Relaxed structures from a DFT study of HfCp2Me2 adsorbed on bare Mo(110)

They can include metastable forms and reference structures, such as a clean host or a free molecule. Learned potentials proposed many of the starting structures, and made any amorphous part.

A slab (C12H16HfMo64), relaxed in r2SCAN+rVV10 with the first 32 atoms held:
93
Lattice="10.8912 0 0 -3.6304 10.2683 0 0 0 28" pbc="T T F"
Mo 0.908 1.284 5
Mo 3.63 1.284 5
Mo 6.353 1.284 5
Mo 9.076 1.284 5
Mo 0 3.851 5
Mo 2.723 3.851 5
Mo 5.446 3.851 5
Mo 8.168 3.851 5
Mo -0.908 6.418 5
Mo 1.815 6.418 5
Mo 4.538 6.418 5
Mo 7.261 6.418 5
Mo -1.815 8.985 5
Mo 0.908 8.985 5
Mo 3.63 8.985 5
Mo 6.353 8.985 5
Mo 0 0 7.223
Mo 2.723 0 7.223
Mo 5.446 0 7.223
Mo 8.168 0 7.223
Mo -0.908 2.567 7.223
Mo 1.815 2.567 7.223
Mo 4.538 2.567 7.223
Mo 7.261 2.567 7.223
Mo -1.815 5.134 7.223
Mo 0.908 5.134 7.223
Mo 3.63 5.134 7.223
Mo 6.353 5.134 7.223
Mo -2.723 7.701 7.223
Mo 0 7.701 7.223
Mo 2.723 7.701 7.223
Mo 5.446 7.701 7.223
Mo 0.003 3.839 9.435
Mo 2.714 3.831 9.449
Mo 5.453 3.852 9.428
Mo 1.811 6.427 9.44
Mo 7.267 6.432 9.437
Mo -1.811 8.97 9.439
Mo 3.641 8.993 9.444
Mo 0.914 1.263 9.463
Mo 3.615 1.294 9.457
Mo 6.341 1.288 9.464
Mo 9.069 1.286 9.452
Mo 8.162 3.852 9.454
Mo -0.902 6.409 9.455
Mo 4.555 6.433 9.454
Mo 0.91 8.989 9.469
Mo 6.357 8.986 9.463
Mo 2.76 0.023 11.637
Mo -0.895 2.552 11.566
Mo 7.295 2.585 11.617
Mo -1.771 5.15 11.571
Mo 3.623 5.116 11.562
Mo 0.894 5.165 11.59
Mo -2.711 7.698 11.576
Mo 2.713 7.666 11.639
Mo 5.472 7.669 11.646
Mo -0.044 7.762 11.595
Mo 1.888 10.221 11.579
Mo 4.537 10.265 11.593
Mo 7.238 10.264 11.57
Mo 1.791 2.589 11.67
Mo 4.507 2.555 11.71
Mo 6.364 5.12 11.664
C 2.426 5.891 13.366
C 3.06 1.57 13.451
H 1.403 5.396 13.535
H 2.2 6.997 13.541
H 2.954 0.431 13.597
H 7.33 2.967 13.609
C 7.038 4.072 13.606
C 4.339 2.141 13.96
H 7.933 4.547 14.03
Hf 4.834 5.298 14.037
H 5.187 1.481 14.138
H 0.959 2.088 14.131
C 2.006 2.37 14.108
H 5.619 8.433 14.132
H 2.749 5.634 14.418
H 6.377 3.953 14.524
C 5.49 7.6 14.82
H 7.531 6.728 14.903
C 2.593 3.237 15.024
C 4.007 3.163 14.966
C 6.511 6.723 15.258
H 3.357 7.784 15.405
C 4.304 7.277 15.518
H 2.032 3.857 15.715
H 4.599 3.276 15.873
C 5.95 5.848 16.219
C 4.579 6.183 16.374
H 6.475 5.065 16.747
H 3.88 5.706 17.045

A slab (C12H16HfMo64), relaxed in r2SCAN+rVV10 with the first 32 atoms held:
93
Lattice="10.8912 0 0 -3.6304 10.2683 0 0 0 28" pbc="T T F"
Mo 0.908 1.284 5
Mo 3.63 1.284 5
Mo 6.353 1.284 5
Mo 9.076 1.284 5
Mo 0 3.851 5
Mo 2.723 3.851 5
Mo 5.446 3.851 5
Mo 8.168 3.851 5
Mo -0.908 6.418 5
Mo 1.815 6.418 5
Mo 4.538 6.418 5
Mo 7.261 6.418 5
Mo -1.815 8.985 5
Mo 0.908 8.985 5
Mo 3.63 8.985 5
Mo 6.353 8.985 5
Mo 0 0 7.223
Mo 2.723 0 7.223
Mo 5.446 0 7.223
Mo 8.168 0 7.223
Mo -0.908 2.567 7.223
Mo 1.815 2.567 7.223
Mo 4.538 2.567 7.223
Mo 7.261 2.567 7.223
Mo -1.815 5.134 7.223
Mo 0.908 5.134 7.223
Mo 3.63 5.134 7.223
Mo 6.353 5.134 7.223
Mo -2.723 7.701 7.223
Mo 0 7.701 7.223
Mo 2.723 7.701 7.223
Mo 5.446 7.701 7.223
Mo 3.634 1.28 9.438
Mo -0.003 3.842 9.438
Mo 1.826 6.41 9.443
Mo 7.265 6.416 9.438
Mo -1.82 8.988 9.436
Mo 3.637 8.99 9.438
Mo 0.912 1.284 9.461
Mo 6.353 1.283 9.455
Mo 9.076 1.283 9.465
Mo 2.713 3.852 9.46
Mo 5.436 3.857 9.455
Mo 8.169 3.85 9.455
Mo -0.897 6.409 9.458
Mo 4.534 6.426 9.46
Mo 0.919 8.977 9.458
Mo 6.354 8.98 9.462
Mo 0.001 -0.001 11.592
Mo 5.446 0.016 11.571
Mo 8.168 0.004 11.588
Mo 1.822 2.533 11.561
Mo 4.542 2.554 11.585
Mo 7.272 2.559 11.598
Mo 9.979 2.565 11.588
Mo 6.367 5.134 11.585
Mo 9.06 5.127 11.571
Mo -2.715 7.692 11.593
Mo -0.069 7.749 11.579
Mo 5.48 7.706 11.561
Mo -0.897 10.263 11.593
Mo 0.92 5.13 11.681
Mo 3.669 5.107 11.68
Mo 2.729 7.691 11.682
C 1.108 6.912 13.504
H 0.224 7.534 13.745
C 1.082 5.452 13.84
C 2.472 7.432 13.841
C 2.496 5.045 13.856
C 3.335 6.239 13.856
H 2.825 4.09 14.237
H 4.345 6.253 14.238
H 0.261 4.912 14.3
H 2.7 8.386 14.304
H -1.315 6.924 15.477
H 0.2 9.144 15.486
Hf 1.779 6.438 15.956
C -0.587 7.192 16.232
C 0.213 8.365 16.237
H 1.131 3.691 16.476
H 2.876 3.926 16.544
H 4.523 6.336 16.54
H 4.096 8.045 16.488
C 1.915 4.38 16.812
C 3.746 7.058 16.814
C -0.275 6.448 17.392
C 1.017 8.339 17.399
H -0.701 5.496 17.668
H 1.747 9.08 17.683
H 1.867 4.403 17.905
H 3.706 7.084 17.908
C 0.719 7.153 18.107
H 1.195 6.824 19.018

A slab (C12H16HfMo64), relaxed in r2SCAN+rVV10 with the first 32 atoms held:
93
Lattice="10.8912 0 0 -3.6304 10.2683 0 0 0 28" pbc="T T F"
Mo 0.908 1.284 5
Mo 3.63 1.284 5
Mo 6.353 1.284 5
Mo 9.076 1.284 5
Mo 0 3.851 5
Mo 2.723 3.851 5
Mo 5.446 3.851 5
Mo 8.168 3.851 5
Mo -0.908 6.418 5
Mo 1.815 6.418 5
Mo 4.538 6.418 5
Mo 7.261 6.418 5
Mo -1.815 8.985 5
Mo 0.908 8.985 5
Mo 3.63 8.985 5
Mo 6.353 8.985 5
Mo 0 0 7.223
Mo 2.723 0 7.223
Mo 5.446 0 7.223
Mo 8.168 0 7.223
Mo -0.908 2.567 7.223
Mo 1.815 2.567 7.223
Mo 4.538 2.567 7.223
Mo 7.261 2.567 7.223
Mo -1.815 5.134 7.223
Mo 0.908 5.134 7.223
Mo 3.63 5.134 7.223
Mo 6.353 5.134 7.223
Mo -2.723 7.701 7.223
Mo 0 7.701 7.223
Mo 2.723 7.701 7.223
Mo 5.446 7.701 7.223
Mo 0.892 1.292 9.441
Mo 3.629 1.286 9.443
Mo 6.347 1.263 9.438
Mo 2.727 3.85 9.437
Mo 8.179 3.867 9.434
Mo 6.344 8.986 9.448
Mo 9.056 1.295 9.464
Mo 5.469 3.843 9.459
Mo -0.019 3.863 9.46
Mo -0.9 6.441 9.451
Mo 1.815 6.423 9.451
Mo 4.559 6.411 9.455
Mo 7.284 6.406 9.477
Mo -1.812 8.983 9.456
Mo 0.917 8.99 9.45
Mo 3.634 8.981 9.454
Mo 2.701 0.028 11.576
Mo 5.418 0.005 11.558
Mo 7.242 2.495 11.635
Mo 1.84 2.561 11.558
Mo 4.486 2.592 11.565
Mo 0.96 5.106 11.552
Mo 3.617 5.137 11.555
Mo -0.002 7.655 11.609
Mo 2.717 7.684 11.589
Mo 5.439 7.712 11.578
Mo 8.144 7.748 11.617
Mo 4.589 10.24 11.634
Mo -3.619 10.251 11.559
Mo 9.964 2.612 11.697
Mo 6.392 5.073 11.733
Mo 9.052 5.143 11.734
C -1.454 6.998 13.328
H 0.117 2.072 13.382
C 7.055 1.177 13.478
H 5.442 5.627 13.48
H 7.666 0.216 13.586
H 6.003 0.849 13.666
H -1.565 5.953 13.736
H -0.47 7.365 13.719
H -2.22 7.59 13.868
C -0.579 2.546 14.149
H 4.795 3.102 14.238
Hf 8.014 3.471 14.212
C 6.001 4.978 14.223
H 0.16 4.655 14.258
H 7.278 1.52 14.544
C 5.529 3.736 14.72
C -0.414 3.856 14.705
H 9.423 0.705 15.018
C 9.646 1.757 15.126
H 7.383 6.474 15.132
C 6.897 5.513 15.196
C 6.171 3.476 15.949
C -1.033 3.874 15.963
C 9.339 2.577 16.225
C 6.979 4.6 16.26
H 6.012 2.611 16.577
H -1.085 4.728 16.621
H 8.815 2.27 17.119
H 7.563 4.722 17.158

A slab (C12H16HfMo64), relaxed in r2SCAN+rVV10 with the first 32 atoms held:
93
Lattice="10.8912 0 0 -3.6304 10.2683 0 0 0 28" pbc="T T F"
Mo 0.908 1.284 5
Mo 3.63 1.284 5
Mo 6.353 1.284 5
Mo 9.076 1.284 5
Mo 0 3.851 5
Mo 2.723 3.851 5
Mo 5.446 3.851 5
Mo 8.168 3.851 5
Mo -0.908 6.418 5
Mo 1.815 6.418 5
Mo 4.538 6.418 5
Mo 7.261 6.418 5
Mo -1.815 8.985 5
Mo 0.908 8.985 5
Mo 3.63 8.985 5
Mo 6.353 8.985 5
Mo 0 0 7.223
Mo 2.723 0 7.223
Mo 5.446 0 7.223
Mo 8.168 0 7.223
Mo -0.908 2.567 7.223
Mo 1.815 2.567 7.223
Mo 4.538 2.567 7.223
Mo 7.261 2.567 7.223
Mo -1.815 5.134 7.223
Mo 0.908 5.134 7.223
Mo 3.63 5.134 7.223
Mo 6.353 5.134 7.223
Mo -2.723 7.701 7.223
Mo 0 7.701 7.223
Mo 2.723 7.701 7.223
Mo 5.446 7.701 7.223
Mo 6.362 1.284 9.444
Mo 9.072 1.29 9.436
Mo 5.439 3.846 9.434
Mo -0.898 6.415 9.444
Mo -1.811 8.976 9.444
Mo 6.353 8.995 9.441
Mo 0.916 1.277 9.471
Mo 3.632 1.28 9.464
Mo 2.718 3.843 9.467
Mo -0.01 3.864 9.453
Mo 8.165 3.868 9.458
Mo 1.822 6.412 9.45
Mo 4.536 6.393 9.464
Mo 7.261 6.427 9.462
Mo 0.904 8.981 9.45
Mo 3.644 8.972 9.456
Mo 0.001 0.038 11.547
Mo -2.687 7.726 11.549
Mo 2.764 0.016 11.63
Mo 8.142 0.025 11.596
Mo 4.541 2.498 11.602
Mo 7.252 2.509 11.555
Mo -0.904 2.563 11.576
Mo 1.786 2.59 11.619
Mo 0.888 5.132 11.569
Mo 3.636 5.163 11.645
Mo 0.018 7.707 11.58
Mo 2.713 7.708 11.58
Mo 1.869 10.214 11.58
Mo 6.371 5.15 11.662
Mo 9.028 5.094 11.691
Mo 5.476 7.757 11.685
H 5.024 4.548 12.921
H 5.722 9.047 13.202
C 3.002 1.717 13.353
C 7.724 5.403 13.55
H 2.954 0.662 13.73
H 3.995 2.087 13.715
H -2.687 7.606 13.895
H 2.244 2.257 13.952
H 2.59 4.62 13.969
C 5.406 8.377 14.11
C 7.894 6.634 14.288
H 7.149 3.394 14.37
Hf 5.462 6.093 14.361
H 2.433 7.248 14.431
H 4.45 8.801 14.418
C 7.351 4.441 14.564
C 3.132 5.162 14.741
H 6.182 8.767 14.781
C 3.028 6.545 15
C 7.61 6.435 15.65
C 4.003 4.593 15.706
H 4.28 3.551 15.778
C 7.275 5.063 15.816
C 3.822 6.838 16.134
H 7.672 7.176 16.435
C 4.404 5.631 16.582
H 3.951 7.809 16.586
H 7.026 4.582 16.75
H 5.038 5.527 17.448

The free adsorbate (C12H16Hf), relaxed in r2SCAN+rVV10:
29
C12H16Hf
Hf 0.015 0.022 -0.129
C 0.185 -2.486 0.11
C -0.239 -1.971 1.355
C -1.536 -1.423 1.182
C -1.91 -1.611 -0.168
C -0.845 -2.257 -0.829
H 1.138 -2.946 -0.097
H 0.321 -1.998 2.277
H -2.14 -0.964 1.949
H -2.834 -1.291 -0.621
H -0.807 -2.501 -1.88
C -0.108 1.395 1.955
C 1.218 0.9 1.867
C 1.841 1.52 0.76
C 0.901 2.381 0.157
C -0.301 2.309 0.897
H -0.837 1.127 2.703
H 1.679 0.193 2.539
H 2.848 1.344 0.418
H 1.059 2.964 -0.737
H -1.214 2.839 0.672
C -1.358 0.945 -1.641
H -1.553 0.238 -2.455
H -0.906 1.84 -2.08
H -2.335 1.246 -1.247
C 1.704 -0.402 -1.539
H 1.387 -1.089 -2.329
H 2.037 0.525 -2.019
H 2.589 -0.848 -1.07

A slab (C12H16HfMo64), relaxed in rev-vdW-DF2 with the first 32 atoms held:
93
Lattice="10.9054 0 0 -3.6351 10.2817 0 0 0 28.0364" pbc="T T F"
Mo 0.909 1.286 5.007
Mo 3.635 1.286 5.007
Mo 6.361 1.286 5.007
Mo 9.088 1.286 5.007
Mo 0 3.856 5.007
Mo 2.727 3.856 5.007
Mo 5.453 3.856 5.007
Mo 8.179 3.856 5.007
Mo -0.909 6.426 5.007
Mo 1.817 6.426 5.007
Mo 4.544 6.426 5.007
Mo 7.27 6.426 5.007
Mo -1.817 8.997 5.007
Mo 0.909 8.997 5.007
Mo 3.635 8.997 5.007
Mo 6.361 8.997 5.007
Mo 0 0 7.232
Mo 2.727 0 7.232
Mo 5.453 0 7.232
Mo 8.179 0 7.232
Mo -0.909 2.57 7.232
Mo 1.817 2.57 7.232
Mo 4.544 2.57 7.232
Mo 7.27 2.57 7.232
Mo -1.817 5.141 7.232
Mo 0.909 5.141 7.232
Mo 3.635 5.141 7.232
Mo 6.361 5.141 7.232
Mo -2.727 7.711 7.232
Mo 0 7.711 7.232
Mo 2.727 7.711 7.232
Mo 5.453 7.711 7.232
Mo 0.005 3.844 9.447
Mo 5.46 3.857 9.442
Mo 1.814 6.435 9.45
Mo 7.276 6.439 9.449
Mo -1.813 8.981 9.449
Mo 0.916 1.264 9.476
Mo 3.619 1.297 9.468
Mo 6.348 1.291 9.474
Mo 9.079 1.287 9.464
Mo 2.718 3.836 9.46
Mo 8.171 3.858 9.465
Mo -0.904 6.416 9.465
Mo 4.561 6.44 9.467
Mo 0.912 9.001 9.478
Mo 3.645 9.004 9.455
Mo 6.365 8.998 9.474
Mo -0.898 2.555 11.581
Mo 7.303 2.587 11.631
Mo 3.63 5.121 11.58
Mo -1.774 5.157 11.584
Mo 0.893 5.176 11.605
Mo -2.716 7.708 11.593
Mo -0.045 7.77 11.606
Mo 1.888 10.235 11.59
Mo 4.545 10.274 11.61
Mo 7.249 10.275 11.586
Mo 2.763 0.021 11.65
Mo 1.792 2.596 11.682
Mo 4.513 2.557 11.724
Mo 6.372 5.124 11.681
Mo 2.716 7.676 11.652
Mo 5.476 7.681 11.657
C 2.432 5.903 13.378
C 3.054 1.567 13.463
H 2.94 0.421 13.616
H 7.339 2.959 13.624
C 7.047 4.074 13.622
H 1.4 5.404 13.551
H 2.203 7.018 13.555
C 4.337 2.132 13.978
H 7.951 4.552 14.045
C 1.995 2.376 14.114
Hf 4.841 5.31 14.057
H 5.186 1.462 14.162
H 0.943 2.084 14.15
H 5.695 8.44 14.157
H 2.757 5.642 14.441
H 6.38 3.956 14.548
C 5.535 7.606 14.85
C 2.588 3.244 15.037
C 4.006 3.159 14.984
H 7.566 6.688 14.971
C 6.532 6.704 15.307
H 3.385 7.838 15.398
C 4.325 7.306 15.528
H 2.024 3.865 15.737
H 4.601 3.271 15.898
C 5.934 5.84 16.264
C 4.563 6.206 16.395
H 6.438 5.045 16.811
H 3.837 5.744 17.061

A slab (C12H16HfMo64), relaxed in vdW-DF2 with the first 32 atoms held:
93
Lattice="11.1831 0 0 -3.7277 10.5435 0 0 0 28.7504" pbc="T T F"
Mo 0.932 1.318 5.134
Mo 3.727 1.318 5.134
Mo 6.523 1.318 5.134
Mo 9.319 1.318 5.134
Mo 0 3.954 5.134
Mo 2.796 3.954 5.134
Mo 5.592 3.954 5.134
Mo 8.387 3.954 5.134
Mo -0.932 6.59 5.134
Mo 1.864 6.59 5.134
Mo 4.66 6.59 5.134
Mo 7.456 6.59 5.134
Mo -1.864 9.226 5.134
Mo 0.932 9.226 5.134
Mo 3.727 9.226 5.134
Mo 6.523 9.226 5.134
Mo 0 0 7.417
Mo 2.796 0 7.417
Mo 5.592 0 7.417
Mo 8.387 0 7.417
Mo -0.932 2.636 7.417
Mo 1.864 2.636 7.417
Mo 4.66 2.636 7.417
Mo 7.456 2.636 7.417
Mo -1.864 5.272 7.417
Mo 0.932 5.272 7.417
Mo 3.727 5.272 7.417
Mo 6.523 5.272 7.417
Mo -2.796 7.907 7.417
Mo 0 7.907 7.417
Mo 2.796 7.907 7.417
Mo 5.592 7.907 7.417
Mo 0.938 1.304 9.718
Mo 3.714 1.33 9.716
Mo 6.513 1.326 9.719
Mo 9.31 1.32 9.705
Mo 0.01 3.942 9.695
Mo 2.793 3.936 9.712
Mo 5.591 3.958 9.702
Mo 8.373 3.959 9.715
Mo -0.927 6.581 9.703
Mo 1.863 6.596 9.695
Mo 4.682 6.593 9.72
Mo 7.459 6.601 9.692
Mo -1.86 9.215 9.695
Mo 0.933 9.23 9.711
Mo 3.738 9.227 9.701
Mo 6.527 9.23 9.71
Mo 2.83 0.008 11.934
Mo -0.917 2.612 11.876
Mo 7.489 2.647 11.913
Mo -1.816 5.292 11.864
Mo 0.907 5.299 11.884
Mo 3.724 5.265 11.919
Mo -2.789 7.897 11.889
Mo 2.786 7.895 11.927
Mo 5.62 7.879 11.938
Mo -0.042 7.965 11.889
Mo 1.925 10.497 11.869
Mo 4.664 10.532 11.907
Mo 7.423 10.533 11.877
Mo 1.837 2.646 11.959
Mo 4.613 2.602 12.01
Mo 6.524 5.267 12.03
C 2.52 6.062 13.87
H 3.023 0.481 14.013
C 3.118 1.597 14.012
H 7.468 3.116 14.016
H 1.532 5.54 13.961
H 2.277 7.145 13.991
C 7.206 4.205 14.091
C 4.392 2.171 14.455
H 8.116 4.681 14.466
Hf 5 5.52 14.452
H 5.29 1.573 14.551
H 1.017 2.122 14.676
C 2.068 2.372 14.681
H 5.977 8.641 14.746
H 2.862 5.815 14.906
H 6.569 4.104 15.012
C 4.093 3.252 15.399
C 5.759 7.822 15.416
C 2.666 3.31 15.523
H 7.743 6.826 15.634
C 6.7 6.874 15.905
H 3.594 8.11 15.861
C 4.501 7.549 16.021
H 2.123 3.973 16.184
H 4.738 3.441 16.252
C 6.023 6.014 16.817
C 4.66 6.425 16.884
H 6.468 5.201 17.372
H 3.892 5.983 17.501

A slab (C12H16HfMo64), relaxed in rev-vdW-DF2 with the first 32 atoms held:
93
Lattice="10.9054 0 0 -3.6351 10.2817 0 0 0 28.0364" pbc="T T F"
Mo 0.909 1.286 5.007
Mo 3.635 1.286 5.007
Mo 6.361 1.286 5.007
Mo 9.088 1.286 5.007
Mo 0 3.856 5.007
Mo 2.727 3.856 5.007
Mo 5.453 3.856 5.007
Mo 8.179 3.856 5.007
Mo -0.909 6.426 5.007
Mo 1.817 6.426 5.007
Mo 4.544 6.426 5.007
Mo 7.27 6.426 5.007
Mo -1.817 8.997 5.007
Mo 0.909 8.997 5.007
Mo 3.635 8.997 5.007
Mo 6.361 8.997 5.007
Mo 0 0 7.232
Mo 2.727 0 7.232
Mo 5.453 0 7.232
Mo 8.179 0 7.232
Mo -0.909 2.57 7.232
Mo 1.817 2.57 7.232
Mo 4.544 2.57 7.232
Mo 7.27 2.57 7.232
Mo -1.817 5.141 7.232
Mo 0.909 5.141 7.232
Mo 3.635 5.141 7.232
Mo 6.361 5.141 7.232
Mo -2.727 7.711 7.232
Mo 0 7.711 7.232
Mo 2.727 7.711 7.232
Mo 5.453 7.711 7.232
Mo 9.085 1.292 9.447
Mo 5.446 3.85 9.444
Mo 0.919 1.279 9.481
Mo 3.636 1.282 9.472
Mo 6.369 1.286 9.454
Mo 2.722 3.848 9.477
Mo -0.01 3.868 9.463
Mo 8.176 3.874 9.47
Mo -0.899 6.422 9.457
Mo 1.825 6.42 9.462
Mo 4.544 6.404 9.476
Mo 7.268 6.435 9.475
Mo -1.813 8.989 9.454
Mo 0.904 8.992 9.462
Mo 3.651 8.982 9.466
Mo 6.361 9.006 9.453
Mo 0.001 0.037 11.563
Mo 2.77 0.014 11.643
Mo 8.158 0.026 11.602
Mo 4.544 2.497 11.615
Mo 7.259 2.514 11.567
Mo -0.907 2.567 11.593
Mo 1.781 2.598 11.632
Mo 0.887 5.141 11.587
Mo -2.691 7.741 11.558
Mo 0.018 7.716 11.597
Mo 2.72 7.715 11.594
Mo 1.871 10.226 11.592
Mo 9.046 5.095 11.704
Mo 3.637 5.17 11.655
Mo 6.382 5.158 11.674
Mo 5.483 7.759 11.713
H 5.02 4.544 12.937
H 5.729 9.049 13.248
C 2.998 1.711 13.362
C 7.723 5.384 13.564
H 2.944 0.648 13.743
H 3.994 2.084 13.736
H 8.208 7.592 13.923
H 2.225 2.256 13.954
H 2.569 4.601 14.005
C 5.411 8.361 14.147
C 7.895 6.612 14.315
H 7.148 3.354 14.367
Hf 5.459 6.065 14.388
H 2.429 7.24 14.474
H 4.448 8.785 14.46
C 7.35 4.407 14.571
C 3.123 5.141 14.781
H 6.192 8.735 14.834
C 3.028 6.529 15.045
C 4.002 4.563 15.742
C 7.615 6.398 15.68
H 4.273 3.512 15.812
C 7.279 5.019 15.835
C 3.832 6.817 16.178
H 7.68 7.135 16.479
C 4.413 5.602 16.622
H 3.967 7.793 16.637
H 7.034 4.524 16.771
H 5.053 5.491 17.492

A slab (C12H16HfMo64), relaxed in vdW-DF2 with the first 32 atoms held:
93
Lattice="11.1831 0 0 -3.7277 10.5435 0 0 0 28.7504" pbc="T T F"
Mo 0.932 1.318 5.134
Mo 3.727 1.318 5.134
Mo 6.523 1.318 5.134
Mo 9.319 1.318 5.134
Mo 0 3.954 5.134
Mo 2.796 3.954 5.134
Mo 5.592 3.954 5.134
Mo 8.387 3.954 5.134
Mo -0.932 6.59 5.134
Mo 1.864 6.59 5.134
Mo 4.66 6.59 5.134
Mo 7.456 6.59 5.134
Mo -1.864 9.226 5.134
Mo 0.932 9.226 5.134
Mo 3.727 9.226 5.134
Mo 6.523 9.226 5.134
Mo 0 0 7.417
Mo 2.796 0 7.417
Mo 5.592 0 7.417
Mo 8.387 0 7.417
Mo -0.932 2.636 7.417
Mo 1.864 2.636 7.417
Mo 4.66 2.636 7.417
Mo 7.456 2.636 7.417
Mo -1.864 5.272 7.417
Mo 0.932 5.272 7.417
Mo 3.727 5.272 7.417
Mo 6.523 5.272 7.417
Mo -2.796 7.907 7.417
Mo 0 7.907 7.417
Mo 2.796 7.907 7.417
Mo 5.592 7.907 7.417
Mo 0.942 1.313 9.72
Mo 3.728 1.316 9.722
Mo 6.533 1.316 9.696
Mo 9.323 1.319 9.687
Mo -0.009 3.965 9.706
Mo 2.788 3.951 9.721
Mo 5.587 3.954 9.708
Mo 8.371 3.981 9.735
Mo -0.915 6.583 9.701
Mo 1.868 6.581 9.701
Mo 4.672 6.572 9.735
Mo 7.476 6.587 9.714
Mo -1.861 9.22 9.702
Mo 0.924 9.219 9.711
Mo 3.729 9.222 9.692
Mo 6.515 9.237 9.693
Mo 7.43 2.559 11.847
Mo -2.765 7.95 11.834
Mo 2.832 0.01 11.936
Mo 11.153 0.018 11.874
Mo -0.908 2.621 11.882
Mo 1.834 2.649 11.943
Mo 4.671 2.56 11.882
Mo 0.918 5.269 11.892
Mo 3.724 5.315 11.925
Mo 0.011 7.91 11.894
Mo 2.798 7.912 11.897
Mo 5.593 7.93 11.903
Mo 1.915 10.48 11.889
Mo 4.658 10.536 11.9
Mo 9.288 5.202 12.005
Mo 6.537 5.343 12.083
H 5.168 5.078 13.406
C 2.995 1.774 13.799
C 7.98 5.324 13.998
H 2.967 0.715 14.137
H 3.981 2.151 14.135
H 2.239 2.288 14.412
H -2.568 7.437 14.518
H 7.393 3.246 14.673
H 2.901 4.6 14.704
H 6.66 8.829 14.731
C 7.685 4.252 14.943
C 8.329 6.45 14.855
Hf 5.852 6.021 15.127
H 4.985 8.812 15.286
C 5.956 8.319 15.392
C 3.456 5.031 15.522
H 2.773 7.154 15.492
C 3.373 6.384 15.951
C 8.22 6.087 16.215
H 4.639 3.303 16.31
C 7.814 4.718 16.268
C 4.376 4.349 16.369
H 6.303 8.506 16.42
C 4.21 6.534 17.091
H 8.419 6.723 17.065
H 7.654 4.139 17.165
C 4.831 5.282 17.352
H 4.359 7.443 17.65
H 5.5 5.067 18.169
